Relaxed surfaces of LuTe2Cu (P3m1)

Miller indices refer to the conventional cell with roughly a = 4.2 Å, c = 7.0 Å. A slab's termination, or an adsorbate's site, needn't be the most stable one. Unless it was free, the lattice is the bulk crystal's, which may come from another functional.

A (11-20) slab (7 Cu, 7 Lu and 14 Te atoms), relaxed in r2SCAN:
28
Lattice="6.8487 0 0 0 7.4372 0 0 0 28.1216" pbc="T T F"
Te 5.321 6.031 7.364
Te 1.702 1.324 7.461
Lu 6.848 3.662 8.047
Cu 3.006 6.688 8.19
Cu 2.49 2.411 9.639
Lu 6.841 7.368 9.56
Te 1.925 4.973 9.795
Te 5.11 2.371 9.875
Te 1.803 1.218 11.881
Te 5.241 6.187 11.875
Lu 6.833 3.689 11.984
Cu 2.659 6.217 11.972
Cu 2.539 2.414 14.061
Te 5.156 2.433 14.061
Te 1.868 4.927 14.061
Lu 0.008 7.414 14.061
Lu 6.833 3.689 16.137
Cu 2.659 6.217 16.15
Te 1.803 1.218 16.24
Te 5.241 6.187 16.247
Te 5.11 2.371 18.247
Te 1.925 4.973 18.326
Cu 2.49 2.411 18.483
Lu 6.841 7.368 18.561
Cu 3.006 6.688 19.932
Lu 6.848 3.662 20.075
Te 1.702 1.324 20.66
Te 5.321 6.031 20.757

A (01-13) slab (7 Cu, 7 Lu and 14 Te atoms), relaxed in r2SCAN with the first 9 atoms held:
28
Lattice="4.2939 0 0 -2.1469 13.0903 0 0 0 28.5976" pbc="T T F"
Lu 0 6.346 12.443
Te 2.147 4.429 13.196
Te 0 11.541 13.457
Cu 2.147 12.99 13.467
Lu 2.147 9.515 14.388
Te 0 7.598 15.141
Te 0 1.62 15.402
Cu 2.147 3.069 15.412
Lu 0 12.684 16.334
Te 2.147 1.847 7.537
Cu 0 2.853 8.49
Lu 2.147 12.903 8.764
Te 0 10.981 9.02
Te 0 5.263 9.307
Cu 2.147 6.041 10.44
Lu 2.147 3.124 10.502
Te 0 1.262 11.287
Cu 0 9.92 11.379
Te 2.147 8.386 11.462
Te 2.147 10.741 17.072
Te 2.147 4.827 17.245
Cu 0 6.438 17.507
Lu 0 2.693 18.387
Cu 2.147 8.626 18.486
Te 2.147 0.793 19.018
Te 0 7.948 19.626
Lu 2.147 5.769 19.97
Te 0 4.035 21.019

A (01-12) slab (6 Cu, 6 Lu and 12 Te atoms), relaxed in r2SCAN with the first 8 atoms held:
24
Lattice="4.2939 0 0 0 10.1102 0 0 0 28.7292" pbc="T T F"
Te 2.147 7.649 12.658
Cu 0 9.068 12.947
Lu 0 5.481 13.182
Te 2.147 3.455 13.552
Te 0 0.274 15.177
Cu 2.147 1.694 15.466
Lu 2.147 8.216 15.701
Te 0 6.191 16.071
Te 2.147 2.096 7.526
Te 2.147 8.061 8.226
Lu 0 10.007 8.374
Cu 0 3.004 8.537
Te 0 4.999 10.117
Cu 2.147 6.506 10.272
Lu 2.147 2.824 10.668
Te 0 0.788 11.127
Te 2.147 3.059 17.618
Cu 0 4.632 18.166
Lu 0 0.82 18.266
Te 2.147 8.901 18.602
Cu 2.147 6.539 19.555
Lu 2.147 3.455 20.474
Te 0 5.657 20.557
Te 0 1.537 21.14
